Relaxed structures from a DFT study of these cases:
- tricarbonyl(trimethylenemethane)ruthenium adsorbed on a full inhibitor layer of (dimethylamino)dimethyl(3,3,3-trifluoropropyl)silane (bound by SiMe2(C2H4CF3)(NMe2) + H* → SiC5H10F3* + C2H7N; 0.7 per nm²) on methylated amorphous SiO2 (a model of SiOCH), with 2.8 Si-CH3 and 1.4 OH per nm²
- the reaction Ru(tmm)(CO)3 → Ru(tmm)(CO)2* + CO (Ru(tmm)(CO)3 = tricarbonyl(trimethylenemethane)ruthenium) at a full inhibitor layer of (dimethylamino)dimethyl(3,3,3-trifluoropropyl)silane (bound by SiMe2(C2H4CF3)(NMe2) + H* → SiC5H10F3* + C2H7N; 0.7 per nm²) on methylated amorphous SiO2 (a model of SiOCH), with 2.8 Si-CH3 and 1.4 OH per nm²
- the reaction O-H* + Ru(tmm)(CO)3 → O-Ru(CO)3(tmm·H)* (Ru(tmm)(CO)3 = tricarbonyl(trimethylenemethane)ruthenium) at a full inhibitor layer of (dimethylamino)dimethyl(3,3,3-trifluoropropyl)silane (bound by SiMe2(C2H4CF3)(NMe2) + H* → SiC5H10F3* + C2H7N; 0.7 per nm²) on methylated amorphous SiO2 (a model of SiOCH), with 2.8 Si-CH3 and 1.4 OH per nm²

They can include metastable forms and reference structures, such as a clean host or a free molecule. Learned potentials proposed many of the starting structures, and made any amorphous part.

A slab (C9F3H29O56Si30), relaxed in r2SCAN+rVV10 with the first 34 atoms held:
127
Lattice="12.0481 0 0 -0.1842 12.0409 0 0 0 27.5" pbc="T T F"
H 6.495 8.504 6
H 1.397 2.37 6.221
H 5.891 4.253 6.189
H 11.44 11.547 6.235
O 0.269 11.591 6.618
O 0.771 2.226 6.933
O 8.161 3.645 7.092
H 10.633 4.226 7.212
Si 6.606 3.958 7.436
Si 6.571 8.685 7.449
Si 0.771 0.764 7.654
O 7.192 10.182 7.743
H 2.94 4.14 7.884
Si 9.444 3.98 8.027
O 5.941 2.668 8.148
O 7.549 7.546 8.092
O 5.076 8.57 8.086
O 2.237 0.405 8.21
O 6.488 5.182 8.481
O 9.145 0.083 8.704
O 11.695 0.874 8.784
O 9.067 5.368 8.81
O 3.884 10.753 8.875
O 9.703 2.679 8.951
Si 7.654 6.183 8.968
Si 7.948 10.878 9
Si 3.326 0.06 9.347
Si 10.2 1.178 9.301
Si 4.285 9.267 9.312
O 8.806 9.659 9.647
O 2.968 8.441 9.835
O 6.863 11.426 10.101
O 5.329 9.28 10.562
O 2.308 11.819 10.685
Si 3.019 4.299 9.331
O 3.013 5.894 9.468
O 4.471 1.165 9.662
Si 5.368 2.514 9.671
O 4.388 3.748 9.989
O 1.808 3.599 10.154
O 7.305 6.463 10.516
Si 2.85 7.023 10.581
O 6.533 2.623 10.814
O 10.327 1.089 10.902
Si 9.201 9.481 11.213
O 1.41 6.786 11.293
O 11.726 3.269 11.531
O 10.679 10.027 11.482
O 4.135 7.033 11.583
Si 1.297 3.318 11.666
O 9.02 7.967 11.718
Si 7.093 11.469 11.716
Si 10.465 2.342 11.917
O 9.037 3.16 11.864
Si 4.971 8.4 11.917
Si 7.578 2.41 12.04
Si 7.676 7.09 11.951
Si 2.002 0.294 12.131
O 7.941 0.846 12.059
O 8.173 10.349 12.098
O 1.956 1.928 12.219
O 0.315 11.827 12.336
O 6.41 7.964 12.516
O 1.682 4.57 12.653
O 5.865 11.277 12.749
Si 1.159 6.12 12.758
Si 11.432 10.603 12.788
O 3.983 9.251 12.868
O 8.005 5.964 13.034
O 0.268 9.352 13.298
O 2.733 11.619 13.263
O 10.766 1.824 13.403
O 11.699 6.127 13.362
O 7.082 2.751 13.545
H 9.203 3.891 13.736
O 1.932 7.171 13.744
O 10.405 11.241 13.887
Si 3.357 10.28 13.953
Si 1.134 8.474 14.352
Si 5.965 11.25 14.416
Si 10.33 0.707 14.488
O 9.179 4.284 14.619
Si 8.5 5.772 14.576
H 7.07 9.111 14.658
O 8.785 1.001 14.832
H 8.271 10.391 14.758
Si 7.39 1.863 14.919
F 4.011 2.792 14.945
Si 11.299 6.477 14.941
O 2.266 9.5 14.878
O 6.243 0.722 14.953
O 9.709 6.809 14.964
C 7.261 10.112 15.047
O 4.522 10.73 14.951
H 1.501 2.306 15.229
H 6.221 5.475 15.418
O 0.065 7.846 15.392
H 2.435 0.883 15.678
H 11.428 4.158 15.736
C 7.095 6.052 15.723
H 6.823 7.109 15.702
O 11.247 0.915 15.774
C 2.115 1.871 16.022
C 3.363 2.701 16.122
H 0.872 5.062 16.084
C 11.829 5.118 16.062
H 7.198 10.077 16.137
C 7.305 2.779 16.503
H 6.449 3.45 16.543
F 3.108 3.971 16.521
H 8.214 3.342 16.699
H 7.343 5.794 16.753
H 1.054 10.699 16.763
F 4.236 2.191 17.018
H 11.489 5.308 17.083
H 11.429 10.252 17.084
Si 11.908 0.66 17.257
C 1.346 1.801 17.342
H 7.169 2.035 17.292
C 0.189 10.921 17.391
H 1.017 2.805 17.625
H 2.01 1.454 18.142
H 10.305 2.143 18.406
H 0.457 10.667 18.42
H 9.774 0.461 18.484
C 10.647 1.115 18.546
H 11.055 1.031 19.555

A slab (C16F3H35O59RuSi30), relaxed in r2SCAN+rVV10 with the first 34 atoms held:
144
Lattice="12.0481 0 0 -0.1842 12.0409 0 0 0 27.5" pbc="T T F"
H 6.495 8.504 6
H 1.397 2.37 6.221
H 5.891 4.253 6.189
H 11.44 11.547 6.235
O 0.269 11.591 6.618
O 0.771 2.226 6.933
O 8.161 3.645 7.092
H 10.633 4.226 7.212
Si 6.606 3.958 7.436
Si 6.571 8.685 7.449
Si 0.771 0.764 7.654
O 7.192 10.182 7.743
H 2.94 4.14 7.884
Si 9.444 3.98 8.027
O 5.941 2.668 8.148
O 7.549 7.546 8.092
O 5.076 8.57 8.086
O 2.237 0.405 8.21
O 6.488 5.182 8.481
O 9.145 0.083 8.704
O 11.695 0.874 8.784
O 9.067 5.368 8.81
O 3.884 10.753 8.875
O 9.703 2.679 8.951
Si 7.654 6.183 8.968
Si 7.948 10.878 9
Si 3.326 0.06 9.347
Si 10.2 1.178 9.301
Si 4.285 9.267 9.312
O 8.806 9.659 9.647
O 2.968 8.441 9.835
O 6.863 11.426 10.101
O 5.329 9.28 10.562
O 2.308 11.819 10.685
Si 3.02 4.303 9.332
O 3.029 5.898 9.464
O 4.472 1.162 9.663
Si 5.367 2.512 9.668
O 4.385 3.743 9.99
O 1.805 3.619 10.164
O 7.31 6.481 10.509
Si 2.86 7.023 10.581
O 6.54 2.619 10.8
O 10.327 1.084 10.905
Si 9.22 9.494 11.205
O 1.421 6.782 11.29
O 11.732 3.251 11.547
O 10.688 10.08 11.455
O 4.147 7.033 11.583
Si 1.303 3.322 11.677
O 9.051 7.979 11.711
Si 7.085 11.456 11.718
Si 10.464 2.332 11.929
O 9.034 3.146 11.866
Si 7.707 7.097 11.94
Si 4.993 8.393 11.918
Si 7.571 2.405 12.036
Si 2.045 0.303 12.145
O 7.919 0.837 12.072
O 8.178 10.347 12.084
O 1.988 1.937 12.215
O 0.361 11.841 12.392
O 6.436 7.961 12.513
O 1.667 4.577 12.669
Si 1.153 6.132 12.759
Si 11.428 10.632 12.78
O 5.868 11.231 12.768
O 4.009 9.238 12.885
O 8.061 5.945 12.984
O 11.688 6.165 13.348
O 0.239 9.355 13.267
O 2.822 11.64 13.261
O 10.748 1.827 13.424
O 7.049 2.755 13.527
O 1.924 7.194 13.739
H 9.223 3.866 13.757
O 10.37 11.262 13.853
Si 3.386 10.276 13.956
Si 1.115 8.499 14.326
Si 6.012 11.216 14.432
Si 10.289 0.709 14.503
Si 8.499 5.766 14.546
H 8.31 10.344 14.461
O 9.191 4.283 14.627
F 3.793 2.653 14.651
H 7.118 9.092 14.769
O 2.239 9.544 14.84
O 6.218 0.7 14.932
O 8.75 1.043 14.854
Si 7.334 1.879 14.913
Si 11.283 6.516 14.93
O 9.688 6.819 14.957
C 7.384 10.129 14.986
O 4.573 10.632 15.01
H 1.24 2.562 15.092
H 6.2 5.409 15.237
O 0.046 7.892 15.377
H 6.705 7.077 15.483
H 2.012 1.06 15.562
C 7.021 6.037 15.587
H 11.479 4.199 15.675
O 11.203 0.827 15.8
C 1.844 2.095 15.874
C 3.191 2.764 15.85
C 11.844 5.161 16.03
F 3.117 4.088 16.124
H 0.889 5.146 16.055
H 7.561 10.221 16.055
C 7.119 2.865 16.436
H 6.207 3.457 16.371
H 7.957 3.523 16.636
H 7.183 5.853 16.647
F 4.033 2.233 16.763
H 11.495 5.32 17.052
H 1.982 9.14 17.143
C 1.16 2.185 17.239
H 2.261 11.636 17.19
H 7.001 2.177 17.273
Si 11.583 1.232 17.353
H 0.962 3.234 17.472
H 10.092 3.2 17.481
Ru 4.658 10.183 17.517
C 5.784 8.687 17.704
H 0.086 10.941 17.786
C 6.06 11.388 17.805
H 1.836 1.823 18.016
C 2.695 9.092 17.953
C 2.945 11.513 18.022
C 10.265 2.311 18.09
O 6.434 7.821 18.099
O 7.105 0.013 18.191
H 9.321 1.772 18.188
C 11.523 11.683 18.302
H 2.833 8.125 18.421
H 10.524 11.258 18.428
H 3.409 0.371 18.554
C 2.971 10.262 18.706
C 11.442 7.657 18.801
H 10.563 2.644 19.088
H -0.096 11.826 19.297
O 11.107 8.556 19.389
C 4.117 10.131 19.577
H 4.29 9.178 20.063
H 4.446 11 20.134

A slab (C15F3H35O58RuSi30), relaxed in r2SCAN+rVV10 with the first 34 atoms held:
142
Lattice="12.0481 0 0 -0.1842 12.0409 0 0 0 27.5" pbc="T T F"
H 6.495 8.504 6
H 1.397 2.37 6.221
H 5.891 4.253 6.189
H 11.44 11.547 6.235
O 0.269 11.591 6.618
O 0.771 2.226 6.933
O 8.161 3.645 7.092
H 10.633 4.226 7.212
Si 6.606 3.958 7.436
Si 6.571 8.685 7.449
Si 0.771 0.764 7.654
O 7.192 10.182 7.743
H 2.94 4.14 7.884
Si 9.444 3.98 8.027
O 5.941 2.668 8.148
O 7.549 7.546 8.092
O 5.076 8.57 8.086
O 2.237 0.405 8.21
O 6.488 5.182 8.481
O 9.145 0.083 8.704
O 11.695 0.874 8.784
O 9.067 5.368 8.81
O 3.884 10.753 8.875
O 9.703 2.679 8.951
Si 7.654 6.183 8.968
Si 7.948 10.878 9
Si 3.326 0.06 9.347
Si 10.2 1.178 9.301
Si 4.285 9.267 9.312
O 8.806 9.659 9.647
O 2.968 8.441 9.835
O 6.863 11.426 10.101
O 5.329 9.28 10.562
O 2.308 11.819 10.685
Si 3.019 4.303 9.332
O 3.025 5.898 9.467
O 4.472 1.163 9.663
Si 5.368 2.513 9.669
O 4.386 3.744 9.99
O 1.806 3.618 10.164
O 7.307 6.482 10.507
Si 2.857 7.024 10.584
O 6.54 2.619 10.802
O 10.329 1.085 10.905
Si 9.218 9.492 11.205
O 1.419 6.784 11.298
O 10.688 10.074 11.454
O 11.734 3.252 11.55
O 4.145 7.035 11.585
Si 1.305 3.322 11.678
O 9.048 7.977 11.711
Si 7.086 11.458 11.717
Si 10.466 2.331 11.931
O 9.037 3.146 11.866
Si 7.703 7.096 11.939
Si 4.991 8.394 11.918
Si 7.574 2.406 12.037
Si 2.044 0.304 12.144
O 7.922 0.837 12.071
O 8.179 10.348 12.084
O 1.989 1.937 12.216
O 0.359 11.843 12.387
O 6.434 7.962 12.513
O 1.672 4.577 12.671
Si 1.156 6.13 12.767
Si 11.43 10.631 12.777
O 5.868 11.236 12.764
O 4.008 9.242 12.884
O 8.05 5.942 12.982
O 0.252 9.358 13.259
O 2.818 11.642 13.262
O 10.751 1.825 13.425
O 11.694 6.154 13.365
O 7.057 2.755 13.53
O 1.926 7.195 13.746
H 9.23 3.872 13.765
O 10.373 11.258 13.85
Si 3.387 10.28 13.957
Si 1.119 8.504 14.326
Si 6.014 11.217 14.429
Si 10.295 0.704 14.504
Si 8.495 5.773 14.543
H 8.317 10.353 14.479
F 3.766 2.726 14.632
O 9.194 4.294 14.633
H 7.121 9.09 14.707
O 2.243 9.545 14.845
O 6.224 0.699 14.934
O 8.757 1.042 14.858
Si 7.341 1.878 14.916
Si 11.273 6.533 14.934
O 9.68 6.839 14.938
C 7.379 10.117 14.972
O 4.574 10.639 15.007
H 1.208 2.603 15.086
H 6.198 5.423 15.253
O 0.041 7.906 15.374
H 2.01 1.113 15.541
H 6.713 7.088 15.499
C 7.025 6.046 15.596
O 11.214 0.815 15.799
C 3.162 2.835 15.831
H 11.432 4.237 15.763
C 1.827 2.142 15.861
H 7.53 10.164 16.049
F 3.063 4.161 16.095
H 0.849 5.178 16.126
C 11.806 5.207 16.084
C 7.122 2.862 16.439
H 6.211 3.453 16.37
H 7.958 3.521 16.643
F 4.014 2.328 16.748
H 7.196 5.857 16.653
H 11.44 5.404 17.095
C 1.152 2.209 17.232
H 1.984 9.288 17.178
H 2.364 11.765 17.202
H 7.002 2.173 17.275
Si 11.591 1.23 17.35
H 10.072 3.176 17.476
H 0.94 3.253 17.477
Ru 4.687 10.212 17.549
C 5.722 8.655 17.745
H 0.157 10.962 17.814
C 6.142 11.36 17.808
H 1.839 1.849 18
C 2.687 9.216 17.996
C 3.035 11.624 18.041
C 10.256 2.29 18.085
O 6.308 7.741 18.132
H 9.319 1.738 18.18
O 7.034 12.005 18.161
C 11.565 11.69 18.312
H 10.577 11.238 18.433
H 2.779 8.25 18.475
H 3.543 0.476 18.558
C 3.008 10.382 18.738
H 10.546 2.627 19.084
H -0.07 11.863 19.309
C 4.147 10.211 19.612
H 4.279 9.257 20.108
H 4.515 11.071 20.159

A slab (C16F3H35O59RuSi30), relaxed in r2SCAN+rVV10 with the first 34 atoms held:
144
Lattice="12.0481 0 0 -0.1842 12.0409 0 0 0 27.5" pbc="T T F"
H 6.495 8.504 6
H 1.397 2.37 6.221
H 5.891 4.253 6.189
H 11.44 11.547 6.235
O 0.269 11.591 6.618
O 0.771 2.226 6.933
O 8.161 3.645 7.092
H 10.633 4.226 7.212
Si 6.606 3.958 7.436
Si 6.571 8.685 7.449
Si 0.771 0.764 7.654
O 7.192 10.182 7.743
H 2.94 4.14 7.884
Si 9.444 3.98 8.027
O 5.941 2.668 8.148
O 7.549 7.546 8.092
O 5.076 8.57 8.086
O 2.237 0.405 8.21
O 6.488 5.182 8.481
O 9.145 0.083 8.704
O 11.695 0.874 8.784
O 9.067 5.368 8.81
O 3.884 10.753 8.875
O 9.703 2.679 8.951
Si 7.654 6.183 8.968
Si 7.948 10.878 9
Si 3.326 0.06 9.347
Si 10.2 1.178 9.301
Si 4.285 9.267 9.312
O 8.806 9.659 9.647
O 2.968 8.441 9.835
O 6.863 11.426 10.101
O 5.329 9.28 10.562
O 2.308 11.819 10.685
Si 3.023 4.304 9.331
O 3.041 5.899 9.463
O 4.474 1.161 9.663
Si 5.368 2.511 9.669
O 4.385 3.74 9.992
O 1.803 3.625 10.159
O 7.311 6.478 10.511
Si 2.86 7.023 10.579
O 6.542 2.621 10.8
O 10.328 1.085 10.905
Si 9.216 9.491 11.205
O 1.415 6.777 11.276
O 10.687 10.072 11.449
O 11.732 3.256 11.547
O 4.138 7.039 11.593
Si 1.304 3.325 11.672
O 9.045 7.978 11.715
Si 7.086 11.459 11.717
Si 10.468 2.332 11.93
O 9.038 3.147 11.869
Si 7.699 7.097 11.944
Si 4.986 8.399 11.923
Si 7.574 2.407 12.035
Si 2.04 0.305 12.143
O 7.922 0.839 12.068
O 8.179 10.349 12.084
O 1.984 1.939 12.207
O 0.353 11.847 12.379
O 6.43 7.964 12.514
O 1.675 4.58 12.664
Si 1.154 6.133 12.748
Si 11.426 10.635 12.77
O 5.868 11.241 12.766
O 4 9.258 12.875
O 8.047 5.95 12.997
O 0.247 9.366 13.26
O 2.806 11.642 13.266
O 10.757 1.823 13.423
O 11.694 6.157 13.35
O 7.053 2.757 13.528
H 9.24 3.867 13.731
O 1.921 7.209 13.717
O 10.368 11.257 13.844
Si 3.386 10.284 13.961
Si 1.116 8.51 14.318
Si 6.009 11.22 14.431
Si 10.29 0.702 14.497
F 3.786 2.474 14.535
Si 8.523 5.758 14.546
H 8.295 10.306 14.452
O 9.224 4.28 14.604
O 8.752 1.037 14.842
H 7.072 9.082 14.764
O 6.227 0.701 14.939
Si 7.343 1.878 14.911
Si 11.297 6.519 14.929
O 9.704 6.821 14.949
O 2.24 9.546 14.851
H 1.239 2.423 15.023
C 7.365 10.111 14.979
O 4.568 10.655 15.011
H 6.247 5.397 15.311
O 0.055 7.897 15.372
H 2.006 0.937 15.546
C 7.082 6.017 15.638
H 6.774 7.06 15.551
C 3.203 2.643 15.737
H 11.469 4.217 15.738
C 4.119 7.288 15.665
O 11.194 0.812 15.8
C 1.854 1.986 15.815
F 3.134 3.978 15.948
H 7.547 10.197 16.049
H 0.906 5.146 16.051
C 11.861 5.183 16.052
C 7.151 2.857 16.442
H 6.237 3.447 16.403
O 3.517 6.645 16.369
H 7.993 3.515 16.629
F 4.059 2.156 16.661
H 7.281 5.822 16.69
H 11.539 5.376 17.078
C 1.189 2.144 17.183
Si 11.624 1.182 17.346
H 7.056 2.162 17.275
H 2.076 9.279 17.257
H 2.4 11.762 17.29
H 0.985 3.202 17.363
H 10.152 3.152 17.582
Ru 4.753 10.245 17.615
H 0.179 10.894 17.697
C 5.847 8.728 17.797
C 6.195 11.417 17.848
H 1.875 1.829 17.972
C 2.779 9.223 18.078
C 3.08 11.634 18.122
O 7.271 0.022 18.195
H 9.381 1.703 18.243
C 10.328 2.238 18.152
O 6.489 7.84 18.154
C 11.618 11.61 18.251
H 10.63 11.162 18.393
H 3.582 0.492 18.633
H 2.89 8.258 18.555
C 3.081 10.395 18.819
H 10.644 2.529 19.158
H 0.026 11.738 19.235
C 4.232 10.243 19.682
H 4.386 9.291 20.177
H 4.592 11.11 20.224
